Relaxed structures from a DFT study of these cases:
- tetrakis(dimethylamido)hafnium adsorbed on a full inhibitor layer of pyrrole (bound by pyrrole + OH* → C4H4N* + H2O; 3.3 per nm²) on amorphous HfO2 with 6.7 OH per nm²
- the reaction Hf(NMe2)4 → HfC8H24N4(H)* (in which the surface's O-H bond parts, with what it took from the surface in brackets; Hf(NMe2)4 = tetrakis(dimethylamido)hafnium) at a full inhibitor layer of pyrrole (bound by pyrrole + OH* → C4H4N* + H2O; 3.3 per nm²) on amorphous HfO2 with 6.7 OH per nm²
- the reaction O-H* + Hf(NMe2)4 → O-Hf(NMe2)3* + HNMe2 (Hf(NMe2)4 = tetrakis(dimethylamido)hafnium) at a full inhibitor layer of pyrrole (bound by pyrrole + OH* → C4H4N* + H2O; 3.3 per nm²) on amorphous HfO2 with 6.7 OH per nm²
- the reaction [C4H4N]* + Hf(NMe2)4 → NMe2* + [C4H4N]Hf(NMe2)3 (Hf(NMe2)4 = tetrakis(dimethylamido)hafnium) at a full inhibitor layer of pyrrole (bound by pyrrole + OH* → C4H4N* + H2O; 3.3 per nm²) on amorphous HfO2 with 6.7 OH per nm²
- tetrakis(dimethylamido)hafnium adsorbed on a full inhibitor layer of pyrrole (bound by pyrrole + OH* → C4H4N* + H2O; 3.3 per nm²), less one molecule per cell, on amorphous HfO2 with 6.7 OH per nm²
- the reaction Hf(NMe2)4 → HfC8H24N4(H)* (in which the surface's O-H bond parts, with what it took from the surface in brackets; Hf(NMe2)4 = tetrakis(dimethylamido)hafnium) at a full inhibitor layer of pyrrole (bound by pyrrole + OH* → C4H4N* + H2O; 3.3 per nm²), less one molecule per cell, on amorphous HfO2 with 6.7 OH per nm²
- the reaction O-H* + Hf(NMe2)4 → O-Hf(NMe2)3* + HNMe2 (Hf(NMe2)4 = tetrakis(dimethylamido)hafnium) at a full inhibitor layer of pyrrole (bound by pyrrole + OH* → C4H4N* + H2O; 3.3 per nm²), less one molecule per cell, on amorphous HfO2 with 6.7 OH per nm²
- the reaction [C4H4N]* + Hf(NMe2)4 → NMe2* + [C4H4N]Hf(NMe2)3 (Hf(NMe2)4 = tetrakis(dimethylamido)hafnium) at a full inhibitor layer of pyrrole (bound by pyrrole + OH* → C4H4N* + H2O; 3.3 per nm²), less one molecule per cell, on amorphous HfO2 with 6.7 OH per nm²

They can include metastable forms and reference structures, such as a clean host or a free molecule. Learned potentials proposed many of the starting structures, and made any amorphous part.

A slab (C16H26Hf28N4O59), relaxed in r2SCAN+rVV10 with the first 49 atoms held:
133
Lattice="11.0452 0 0 -0.3012 10.8186 0 0 0 30" pbc="T T F"
H 3.936 6.808 6
O 4.147 7.473 6.655
H 0.503 1.544 7.021
H 2.618 3.776 7.005
O 1.034 0.885 7.479
O 1.971 3.436 7.627
H 6.892 8.544 7.691
O 1.544 9.102 7.87
O 9.528 8.735 8.066
Hf 3.057 7.979 8.209
H 4.377 10.627 8.22
O 2.018 6.307 8.3
O 4.565 9.685 8.312
O 6.901 8.257 8.61
Hf -0.088 9.996 8.559
O 10.165 4.413 8.75
Hf 2.333 1.742 8.914
O 4.261 1.958 8.916
Hf 1.026 4.792 8.981
H 6.879 6.044 8.958
O 9.872 0.572 9.287
O 6.962 5.309 9.578
O 7.571 2.533 9.751
Hf 8.725 8.243 9.782
O 1.72 0.124 9.932
Hf 5.617 9.168 10.042
O 1.548 3.061 10.13
Hf 8.717 4.309 10.109
O 3.958 7.954 10.117
Hf 5.618 2.347 10.356
O 9.403 6.454 10.389
O 10.53 9.066 10.431
O 5.564 0.263 10.567
Hf 8.797 1.012 10.78
O 7.66 9.826 10.836
O 0.983 5.385 10.872
O 5.046 4.194 10.951
O 6.887 7.56 10.973
O 9.74 2.813 11.216
Hf 6.206 5.764 11.69
O 1.466 8.172 11.661
Hf 0.733 10.249 11.7
Hf -0.152 6.857 11.828
Hf 0.517 3.438 11.92
O 7.726 4.499 11.956
O 4.279 2.079 12.061
O 6.846 1.814 12.203
Hf 3.387 7.977 12.179
O 5.192 9.052 12.168
O 9.988 0.191 12.248
O 1.018 1.505 12.355
O 4.189 6.15 12.377
O 10.276 5.047 12.605
O 2.811 10.201 12.603
Hf 5.142 0.3 12.674
Hf 4.036 3.961 12.786
O 9.403 8.129 12.81
Hf 7.372 8.691 12.752
O 2.047 4.115 13.148
O 6.802 6.857 13.412
O 6.674 10.434 13.526
Hf 7.405 3.169 13.589
O 5.783 4.335 13.604
O 0.455 9.921 13.723
O 0.385 6.865 13.912
Hf 10.783 1.081 13.984
O -0.042 3.163 14.204
O 8.85 1.787 14.284
O 3.006 8.097 14.252
O 3.8 2.777 14.543
O 4.466 0.152 14.645
Hf 10.25 5.147 14.592
O 8.259 4.732 14.84
Hf 10.147 8.608 14.754
Hf 2.239 10.124 14.771
H 4.932 6.595 14.911
O 7.885 8.689 14.933
O 1.563 1.238 15.079
O 6.5 1.843 15.1
Hf 1.891 3.377 15.074
Hf 7.912 0.203 15.161
O 3.199 5.221 15.279
Hf 7.479 6.63 15.329
O 9.604 10.524 15.328
Hf 1.877 6.853 15.39
O 9.527 6.835 15.616
O 5.418 6.522 15.747
O 0.77 5.008 15.846
O 0.963 8.656 15.843
Hf 4.667 1.743 15.935
H 6.47 3.797 16.602
O 5.532 3.642 16.768
N 3.291 0.029 16.911
O 3.072 3.105 16.911
H 4.667 9.493 16.894
Hf 4.212 5.201 17.018
N 7.234 0.039 17.198
O 2.912 6.899 17.199
C 3.803 9.846 17.441
N 7.277 6.163 17.481
H 7.55 8.851 17.602
H 1.511 0.953 17.667
H 6.625 2.041 17.708
H 9.061 5.042 17.728
H 2.932 7.717 17.728
H 2.743 2.938 17.808
C 2.318 0.269 17.877
C 6.625 1.002 17.998
C 7.101 9.753 17.992
C 8.119 5.346 18.163
H 5.52 7.2 18.158
C 6.147 6.322 18.297
C 3.363 9.495 18.697
N 3.464 4.778 19.012
C 2.217 10.288 18.97
H 4.432 2.87 19.248
C 6.444 0.498 19.275
C 6.631 9.997 19.268
C 7.588 4.99 19.398
H 3.848 8.804 19.373
C 6.353 5.638 19.5
H 2.388 6.528 19.601
C 3.839 3.644 19.714
C 2.825 5.594 19.916
H 1.61 10.264 19.862
H 6.023 1.033 20.112
H 8.044 4.335 20.124
H 6.641 9.296 20.089
H 5.666 5.61 20.333
C 3.44 3.747 21.029
C 2.791 4.998 21.159
H 3.597 3.009 21.801
H 2.326 5.402 22.045

A slab (C24H50Hf29N8O59), relaxed in r2SCAN+rVV10 with the first 49 atoms held:
170
Lattice="11.0452 0 0 -0.3012 10.8186 0 0 0 32.5" pbc="T T F"
H 3.936 6.808 6
O 4.147 7.473 6.655
H 0.503 1.544 7.021
H 2.618 3.776 7.005
O 1.034 0.885 7.479
O 1.971 3.436 7.627
H 6.892 8.544 7.691
O 1.544 9.102 7.869
O 9.528 8.735 8.066
Hf 3.057 7.979 8.209
H 4.377 10.627 8.22
O 2.018 6.307 8.3
O 4.565 9.685 8.312
O 6.901 8.257 8.61
Hf -0.088 9.996 8.559
O 10.165 4.413 8.75
Hf 2.333 1.742 8.914
O 4.261 1.958 8.916
Hf 1.026 4.792 8.981
H 6.879 6.044 8.958
O 9.872 0.572 9.287
O 6.962 5.309 9.578
O 7.571 2.533 9.751
Hf 8.725 8.243 9.782
O 1.72 0.124 9.932
Hf 5.617 9.168 10.042
O 1.548 3.061 10.13
Hf 8.717 4.309 10.109
O 3.958 7.954 10.117
Hf 5.618 2.347 10.356
O 9.403 6.454 10.389
O 10.53 9.066 10.431
O 5.564 0.263 10.567
Hf 8.797 1.012 10.78
O 7.66 9.826 10.836
O 0.983 5.385 10.872
O 5.046 4.194 10.951
O 6.887 7.56 10.973
O 9.74 2.813 11.216
Hf 6.206 5.764 11.69
O 1.466 8.172 11.661
Hf 0.733 10.249 11.7
Hf -0.152 6.857 11.828
Hf 0.517 3.438 11.92
O 7.726 4.499 11.956
O 4.279 2.079 12.061
O 6.846 1.814 12.203
Hf 3.387 7.977 12.179
O 5.192 9.052 12.168
O 9.986 0.197 12.255
O 1.022 1.503 12.37
O 4.186 6.154 12.367
O 10.278 5.044 12.607
O 2.805 10.201 12.598
Hf 5.143 0.31 12.678
Hf 4.015 3.973 12.764
O 9.398 8.128 12.817
Hf 7.364 8.689 12.763
O 2.03 4.12 13.137
O 6.791 6.858 13.426
O 6.665 10.429 13.548
Hf 7.386 3.17 13.598
O 5.771 4.338 13.59
O 0.45 9.916 13.722
O 0.386 6.865 13.913
Hf 10.79 1.082 13.992
O -0.037 3.157 14.24
O 8.848 1.789 14.294
O 3.011 8.109 14.252
O 3.797 2.769 14.464
O 4.441 0.192 14.632
Hf 10.259 5.14 14.592
Hf 2.249 10.128 14.745
O 8.265 4.727 14.839
Hf 10.14 8.604 14.758
H 4.96 6.363 14.942
O 7.879 8.681 14.95
O 1.579 1.206 15.116
O 6.487 1.852 15.124
Hf 1.926 3.384 15.101
Hf 7.907 0.226 15.172
O 3.186 5.223 15.217
Hf 7.476 6.614 15.343
O 9.605 10.528 15.341
Hf 1.883 6.86 15.38
O 9.53 6.828 15.62
O 5.44 6.329 15.785
Hf 4.597 1.819 15.934
O 0.773 5.024 15.869
O 0.966 8.658 15.852
H 6.489 3.757 16.672
H 4.934 9.673 16.662
O 5.558 3.57 16.842
O 3.089 3.144 16.858
N 3.109 10.772 16.93
Hf 4.112 5.026 17.01
H 10.41 3.102 17.164
O 2.915 6.827 17.192
N 7.39 0.051 17.271
H 11.001 1.434 17.268
C 4.099 9.876 17.313
N 7.338 6.154 17.514
H 7.488 8.794 17.607
H 9.172 5.099 17.662
H 3.049 7.642 17.704
H 1.543 0.45 17.803
H 6.937 2.088 17.796
C 10.696 2.301 17.855
C 7.19 9.736 18.041
C 2.181 10.76 17.959
C 6.99 1.065 18.126
C 8.224 5.32 18.13
H 1.609 2.853 18.192
H 5.495 7.006 18.199
H 10.123 10.412 18.215
H 0.444 4.836 18.445
C 6.233 6.227 18.356
H 9.814 2.043 18.45
H 0.032 8.973 18.597
C 3.823 9.353 18.555
N 0.744 2.758 18.747
C 10.344 9.687 19
C 2.574 9.891 18.951
N 3.448 4.852 19.106
H 4.458 8.698 19.13
H 9.416 9.149 19.205
C 0.406 4.111 19.262
C 7.72 4.867 19.342
C 6.857 0.573 19.41
H 3.982 2.803 19.383
C 6.873 10.016 19.354
C 6.459 5.47 19.5
H 2.899 6.844 19.649
H 10.446 4.079 19.68
H 2.027 9.64 19.846
C 3.645 3.715 19.856
H 8.196 4.174 20.02
H 1.111 4.41 20.034
C 3.135 5.85 19.992
H 6.866 9.306 20.168
N -0.212 10.321 20.214
H 6.576 1.151 20.278
H 5.784 5.365 20.336
H 4.051 0.86 20.5
Hf 0.989 1.276 20.508
H 0.457 8.497 21.074
C 3.457 3.994 21.202
C 3.125 5.367 21.286
C -0.199 9.353 21.301
H 9.047 0.773 21.387
H 9.837 8.951 21.467
C 3.849 0.693 21.559
N 10.642 2.097 21.688
H 8.56 2.427 21.795
H 3.866 10.482 21.785
N 2.448 0.894 21.876
C 9.301 1.64 21.995
H 3.56 3.301 22.021
H 4.498 1.369 22.136
H 10.349 4.124 22.231
H 2.897 5.932 22.177
H 0.145 9.804 22.233
H 0.987 3.578 22.267
C -0.044 3.271 22.467
H 9.207 1.372 23.058
C 2.226 0.764 23.302
H 1.173 0.902 23.549
H 10.913 3.073 23.544
H 2.233 10.591 23.666
H 2.808 1.508 23.869

A slab (C24H50Hf29N8O59), relaxed in r2SCAN+rVV10 with the first 49 atoms held:
170
Lattice="11.0452 0 0 -0.3012 10.8186 0 0 0 32.5" pbc="T T F"
H 3.936 6.808 6
O 4.147 7.473 6.655
H 0.503 1.544 7.021
H 2.618 3.776 7.005
O 1.034 0.885 7.479
O 1.971 3.436 7.627
H 6.892 8.544 7.691
O 1.544 9.102 7.869
O 9.528 8.735 8.066
Hf 3.057 7.979 8.209
H 4.377 10.627 8.22
O 2.018 6.307 8.3
O 4.565 9.685 8.312
O 6.901 8.257 8.61
Hf -0.088 9.996 8.559
O 10.165 4.413 8.75
Hf 2.333 1.742 8.914
O 4.261 1.958 8.916
Hf 1.026 4.792 8.981
H 6.879 6.044 8.958
O 9.872 0.572 9.287
O 6.962 5.309 9.578
O 7.571 2.533 9.751
Hf 8.725 8.243 9.782
O 1.72 0.124 9.932
Hf 5.617 9.168 10.042
O 1.548 3.061 10.13
Hf 8.717 4.309 10.109
O 3.958 7.954 10.117
Hf 5.618 2.347 10.356
O 9.403 6.454 10.389
O 10.53 9.066 10.431
O 5.564 0.263 10.567
Hf 8.797 1.012 10.78
O 7.66 9.826 10.836
O 0.983 5.385 10.872
O 5.046 4.194 10.951
O 6.887 7.56 10.973
O 9.74 2.813 11.216
Hf 6.206 5.764 11.69
O 1.466 8.172 11.661
Hf 0.733 10.249 11.7
Hf -0.152 6.857 11.828
Hf 0.517 3.438 11.92
O 7.726 4.499 11.956
O 4.279 2.079 12.061
O 6.846 1.814 12.203
Hf 3.387 7.977 12.179
O 5.192 9.052 12.168
O 9.985 0.196 12.255
O 1.019 1.504 12.368
O 4.187 6.154 12.365
O 10.277 5.045 12.604
O 2.804 10.202 12.601
Hf 5.138 0.307 12.678
Hf 4.018 3.973 12.768
O 9.398 8.127 12.817
Hf 7.366 8.689 12.761
O 2.032 4.12 13.135
O 6.789 6.855 13.425
O 6.669 10.431 13.544
Hf 7.387 3.167 13.598
O 5.773 4.335 13.598
O 0.451 9.916 13.724
O 0.385 6.866 13.912
Hf 10.785 1.082 13.992
O -0.041 3.159 14.236
O 8.845 1.787 14.297
O 3.02 8.106 14.252
O 3.798 2.763 14.467
O 4.448 0.18 14.634
Hf 10.259 5.141 14.586
O 8.266 4.73 14.827
Hf 10.14 8.605 14.759
Hf 2.245 10.133 14.757
O 7.878 8.673 14.945
H 4.939 6.456 14.97
O 1.577 1.215 15.103
O 6.491 1.842 15.137
Hf 1.927 3.378 15.094
Hf 7.9 0.219 15.175
O 3.201 5.231 15.2
Hf 7.471 6.61 15.336
O 9.598 10.523 15.335
Hf 1.885 6.86 15.37
O 9.526 6.826 15.621
O 5.429 6.382 15.805
O 0.974 8.657 15.849
Hf 4.601 1.807 15.936
O 0.781 5.029 15.857
H 6.496 3.745 16.719
H 4.783 9.502 16.735
O 5.555 3.57 16.845
N 3.404 0.018 16.932
O 3.08 3.172 16.858
H 10.588 3.162 17.047
Hf 4.112 5.029 16.991
O 2.869 6.784 17.219
C 3.945 9.808 17.344
N 7.053 10.811 17.266
H 9.091 4.895 17.537
N 7.33 6.064 17.499
H 7.636 8.771 17.56
H 10.938 1.534 17.664
H 2.969 7.624 17.702
H 1.688 0.891 17.823
H 6.69 1.958 17.842
C 2.476 0.172 17.949
C 10.705 2.557 17.952
C 7.201 9.656 17.999
C 6.783 0.92 18.122
C 8.183 5.161 18.054
H 1.599 3.141 18.281
H 0.477 5.18 18.257
H 5.563 6.996 18.275
C 6.258 6.169 18.376
H 9.761 2.554 18.496
C 3.561 9.354 18.585
N 0.718 3.13 18.813
C 2.413 10.101 18.963
C 0.379 4.539 19.136
N 3.473 4.81 19.126
H 4.105 8.644 19.19
C 7.697 4.694 19.269
C 6.737 9.838 19.285
C 6.582 0.353 19.365
H 9.404 0.385 19.441
H 3.866 2.728 19.36
H 10.394 4.579 19.487
C 6.48 5.361 19.488
H 0.116 0.215 19.588
H 3.073 6.824 19.7
C 3.604 3.655 19.853
H 8.148 3.945 19.904
H 1.05 4.929 19.908
H 1.839 9.997 19.87
C 3.252 5.815 20.031
H 6.734 9.092 20.066
C 10.234 0.348 20.155
H 6.166 0.852 20.227
H 5.83 5.264 20.344
H 9.795 10.261 20.764
H 4.025 1.32 20.98
N 10.296 1.535 20.995
Hf 1.02 2.493 21.032
H 8.21 1.821 21.139
C 3.455 3.928 21.214
C 3.229 5.325 21.317
H 3.45 10.489 21.501
H 10.104 4.825 21.606
C 3.549 0.72 21.753
N 2.124 0.974 21.835
C 9.091 1.692 21.78
H 3.608 3.242 22.034
H 3.056 5.892 22.219
H 1.339 9.785 22.321
H 8.903 0.8 22.398
H 9.179 2.553 22.442
C 10.713 4.844 22.512
H 0.214 5.8 22.529
N 0.567 3.711 22.575
H 4.054 0.926 22.711
C 1.205 10.807 22.709
H 0.438 0.175 22.819
H 10.021 4.846 23.366
H 1.962 0.009 23.711
H 1.888 2.777 23.915
C 1.225 3.642 23.865
H 1.825 4.544 24.057
H 0.492 3.559 24.68

A slab (C24H50Hf29N8O59), relaxed in r2SCAN+rVV10 with the first 49 atoms held:
170
Lattice="11.0452 0 0 -0.3012 10.8186 0 0 0 32.5" pbc="T T F"
H 3.936 6.808 6
O 4.147 7.473 6.655
H 0.503 1.544 7.021
H 2.618 3.776 7.005
O 1.034 0.885 7.479
O 1.971 3.436 7.627
H 6.892 8.544 7.691
O 1.544 9.102 7.869
O 9.528 8.735 8.066
Hf 3.057 7.979 8.209
H 4.377 10.627 8.22
O 2.018 6.307 8.3
O 4.565 9.685 8.312
O 6.901 8.257 8.61
Hf -0.088 9.996 8.559
O 10.165 4.413 8.75
Hf 2.333 1.742 8.914
O 4.261 1.958 8.916
Hf 1.026 4.792 8.981
H 6.879 6.044 8.958
O 9.872 0.572 9.287
O 6.962 5.309 9.578
O 7.571 2.533 9.751
Hf 8.725 8.243 9.782
O 1.72 0.124 9.932
Hf 5.617 9.168 10.042
O 1.548 3.061 10.13
Hf 8.717 4.309 10.109
O 3.958 7.954 10.117
Hf 5.618 2.347 10.356
O 9.403 6.454 10.389
O 10.53 9.066 10.431
O 5.564 0.263 10.567
Hf 8.797 1.012 10.78
O 7.66 9.826 10.836
O 0.983 5.385 10.872
O 5.046 4.194 10.951
O 6.887 7.56 10.973
O 9.74 2.813 11.216
Hf 6.206 5.764 11.69
O 1.466 8.172 11.661
Hf 0.733 10.249 11.7
Hf -0.152 6.857 11.828
Hf 0.517 3.438 11.92
O 7.726 4.499 11.956
O 4.279 2.079 12.061
O 6.846 1.814 12.203
Hf 3.387 7.977 12.179
O 5.192 9.052 12.168
O 10.006 0.196 12.236
O 1.039 1.508 12.353
O 4.18 6.145 12.367
O 10.271 5.041 12.578
O 2.839 10.189 12.585
Hf 5.122 0.294 12.681
Hf 4.013 3.97 12.758
O 9.379 8.126 12.785
Hf 7.337 8.679 12.79
O 2.037 4.16 13.169
O 6.774 6.842 13.459
Hf 7.406 3.187 13.571
O 5.764 4.322 13.596
O 6.627 10.431 13.594
O 0.464 9.922 13.708
O 0.408 6.846 13.878
Hf 10.792 1.087 13.973
O -0.051 3.161 14.18
O 8.84 1.785 14.266
O 2.997 8.107 14.265
O 3.788 2.885 14.555
Hf 10.254 5.146 14.564
O 4.406 0.27 14.674
O 8.261 4.77 14.695
Hf 10.134 8.609 14.71
Hf 2.25 10.089 14.741
O 7.874 8.672 14.955
O 1.56 1.248 15.079
Hf 1.864 3.37 15.09
Hf 7.939 0.224 15.195
O 6.549 1.91 15.246
H 5.054 6.103 15.211
O 9.609 10.526 15.284
Hf 7.516 6.573 15.381
Hf 1.852 6.847 15.394
O 3.214 5.272 15.462
O 9.55 6.845 15.538
O 0.761 5.012 15.83
O 0.883 8.611 15.816
Hf 4.702 1.894 15.936
O 5.551 6.197 16.044
H 8.052 3.546 16.734
O 2.937 3.058 16.94
N 2.768 10.343 16.899
O 5.368 3.568 17.207
H 4.901 10.485 17.213
N 7.705 0.015 17.335
H 6.321 3.777 17.285
Hf 4.027 5.18 17.302
O 2.689 6.896 17.329
N 8.053 5.601 17.372
H 8.573 9.041 17.44
C 4.224 0.062 17.483
C 8.277 4.245 17.528
H 0.735 10.376 17.477
H 2.574 2.641 17.737
C 1.752 10.625 17.744
H 6.416 7.57 17.815
H 2.558 7.643 17.928
H 4.814 8.301 17.889
C 8.145 9.866 17.989
H 6.799 1.826 18.051
C 7.345 0.932 18.304
C 8.635 6.195 18.457
C 5.548 7.731 18.46
H 0.634 7.181 18.647
H 8.587 7.265 18.599
C 3.888 0.629 18.721
C 8.965 3.995 18.705
H 0.95 5.235 18.782
C 2.503 0.49 18.866
N 4.959 6.465 18.911
H 9.266 3.021 19.06
N 2.966 4.614 19.219
H 0.282 8.831 19.162
H 6.443 4.936 19.329
C 9.197 5.251 19.3
H 5.891 8.332 19.302
C 8.24 10.156 19.33
H 4.59 1.055 19.42
C 1.584 4.605 19.384
C 7.831 0.548 19.532
C 0.549 7.826 19.518
H 1.887 0.848 19.671
C 5.891 5.751 19.808
C 3.448 3.602 20.043
H 4.504 3.384 20.082
H 10.744 7.462 20.112
H 8.76 9.57 20.074
H 9.705 5.446 20.232
H 6.615 6.438 20.243
H 3.978 9.6 20.206
C 1.224 3.636 20.294
N 1.76 7.868 20.321
H 7.705 1.085 20.461
H 0.218 3.416 20.616
Hf 3.418 6.671 20.594
C 2.414 3.001 20.715
H 5.356 5.28 20.654
H 5.636 9.796 20.791
H 1.358 9.823 21.039
C 4.628 9.456 21.069
H 2.508 2.206 21.44
C 1.509 8.804 21.418
N 4.601 8.077 21.502
H 4.27 10.131 21.867
H 0.594 8.522 21.962
H 2.332 8.818 22.132
N 3.179 5.587 22.302
H 6.5 8.187 22.423
H 5 4.545 22.532
H 1.228 6.376 22.465
C 5.461 7.896 22.649
C 4.041 4.691 23.033
C 1.921 5.734 23.012
H 5.467 6.859 22.981
H 1.429 4.757 23.138
H 3.579 3.699 23.152
H 5.136 8.519 23.498
H 4.25 5.072 24.044
H 2.067 6.163 24.015

A slab (C14H28Hf28N4O59), relaxed in r2SCAN+rVV10 with the first 49 atoms held:
133
Lattice="11.0452 0 0 -0.3012 10.8186 0 0 0 32.5" pbc="T T F"
H 3.936 6.808 6
O 4.147 7.473 6.655
H 0.503 1.544 7.021
H 2.618 3.776 7.005
O 1.034 0.885 7.479
O 1.971 3.436 7.627
H 6.892 8.544 7.691
O 1.544 9.102 7.869
O 9.528 8.735 8.066
Hf 3.057 7.979 8.209
H 4.377 10.627 8.22
O 2.018 6.307 8.3
O 4.565 9.685 8.312
O 6.901 8.257 8.61
Hf -0.088 9.996 8.559
O 10.165 4.413 8.75
Hf 2.333 1.742 8.914
O 4.261 1.958 8.916
Hf 1.026 4.792 8.981
H 6.879 6.044 8.958
O 9.872 0.572 9.287
O 6.962 5.309 9.578
O 7.571 2.533 9.751
Hf 8.725 8.243 9.782
O 1.72 0.124 9.932
Hf 5.617 9.168 10.042
O 1.548 3.061 10.13
Hf 8.717 4.309 10.109
O 3.958 7.954 10.117
Hf 5.618 2.347 10.356
O 9.403 6.454 10.389
O 10.53 9.066 10.431
O 5.564 0.263 10.567
Hf 8.797 1.012 10.78
O 7.66 9.826 10.836
O 0.983 5.385 10.872
O 5.046 4.194 10.951
O 6.887 7.56 10.973
O 9.74 2.813 11.216
Hf 6.206 5.764 11.69
O 1.466 8.172 11.661
Hf 0.733 10.249 11.7
Hf -0.152 6.857 11.828
Hf 0.517 3.438 11.92
O 7.726 4.499 11.956
O 4.279 2.079 12.061
O 6.846 1.814 12.203
Hf 3.387 7.977 12.179
O 5.192 9.052 12.168
O 10 0.189 12.24
O 1.031 1.506 12.353
O 4.184 6.149 12.375
O 10.27 5.039 12.593
O 2.832 10.194 12.595
Hf 5.113 0.295 12.685
Hf 4.027 3.969 12.774
O 9.389 8.121 12.792
Hf 7.357 8.698 12.756
O 2.042 4.141 13.17
O 6.789 6.859 13.412
Hf 7.414 3.178 13.577
O 5.781 4.335 13.594
O 6.636 10.434 13.558
O 0.458 9.912 13.717
O 0.383 6.853 13.901
Hf 10.802 1.081 13.981
O -0.036 3.163 14.207
O 8.862 1.781 14.258
O 2.985 8.092 14.252
O 3.799 2.838 14.54
Hf 10.248 5.144 14.58
O 4.414 0.213 14.699
Hf 10.128 8.593 14.736
O 8.26 4.73 14.82
Hf 2.231 10.092 14.774
O 7.881 8.688 14.923
H 4.901 6.732 15.04
O 1.57 1.236 15.08
O 6.549 1.893 15.139
Hf 1.891 3.377 15.102
Hf 7.94 0.212 15.157
Hf 7.467 6.613 15.318
O 9.617 10.521 15.312
O 3.179 5.227 15.413
Hf 1.861 6.848 15.407
O 9.51 6.825 15.599
O 5.44 6.568 15.828
O 0.886 8.611 15.839
Hf 4.73 1.852 15.925
O 0.746 5.014 15.863
O 3.056 3.012 16.927
O 5.514 3.634 16.933
H 6.462 3.817 16.89
N 2.701 10.431 16.961
Hf 4.191 5.241 17.149
O 3.008 7.093 17.134
N 7.456 0.062 17.241
H 4.838 10.436 17.24
N 7.336 6.042 17.475
H 7.233 8.759 17.515
C 4.193 0.053 17.552
H 9.059 4.806 17.599
H 0.683 10.515 17.581
H 2.967 7.855 17.718
H 7.444 2.136 17.807
H 2.706 2.654 17.755
C 1.714 10.712 17.839
C 7.173 9.724 17.992
C 7.412 1.111 18.143
C 8.166 5.163 18.094
H 5.655 7.148 18.237
C 6.283 6.27 18.36
C 3.91 0.557 18.831
C 2.523 0.481 18.999
N 3.262 5.063 18.978
H 1.731 6.507 19.003
C 7.128 10.027 19.334
C 7.397 0.622 19.431
H 4.569 3.442 19.37
C 7.693 4.832 19.36
H 4.65 0.902 19.536
C 6.512 5.562 19.541
C 2.156 5.728 19.632
C 3.706 3.953 19.804
H 1.948 0.79 19.858
H 2.908 3.207 19.947
H 1.348 5.016 19.864
H 8.156 4.147 20.054
H 7.127 9.314 20.144
H 7.371 1.213 20.334
H 5.887 5.589 20.42
H 2.462 6.18 20.588
H 4.001 4.29 20.81

A molecule (C10H22HfN4), relaxed in r2SCAN+rVV10:
37
C10H22HfN4
C 2.237 -3.352 0.619
C 1.44 -3.74 -0.489
C 0.667 -2.653 -0.823
N 0.944 -1.599 0.028
C 1.911 -2.048 0.906
H 2.964 -3.956 1.138
H 1.438 -4.698 -0.985
H -0.057 -2.54 -1.617
H 2.304 -1.397 1.673
Hf -0.089 0.251 0.006
C 1.704 2.896 0.03
N 1.112 1.732 0.648
C 1.519 1.562 2.031
H 2.802 2.843 0.036
H 1.374 2.983 -1.006
H 1.418 3.818 0.554
H 1.04 0.677 2.473
H 1.231 2.423 2.65
H 2.605 1.425 2.128
C 0.458 0.579 -2.817
N -0.664 0.551 -1.894
C -1.94 0.679 -2.558
H 1.409 0.46 -2.279
H 0.511 1.528 -3.368
H 0.405 -0.237 -3.55
H -2.018 1.631 -3.101
H -2.097 -0.127 -3.289
H -2.75 0.641 -1.829
C -2.585 -0.991 0.915
N -1.727 0.152 1.174
C -2.184 0.945 2.292
H -2.643 -1.663 1.781
H -3.607 -0.68 0.657
H -2.201 -1.584 0.075
H -1.515 1.791 2.458
H -3.192 1.344 2.115
H -2.226 0.354 3.219
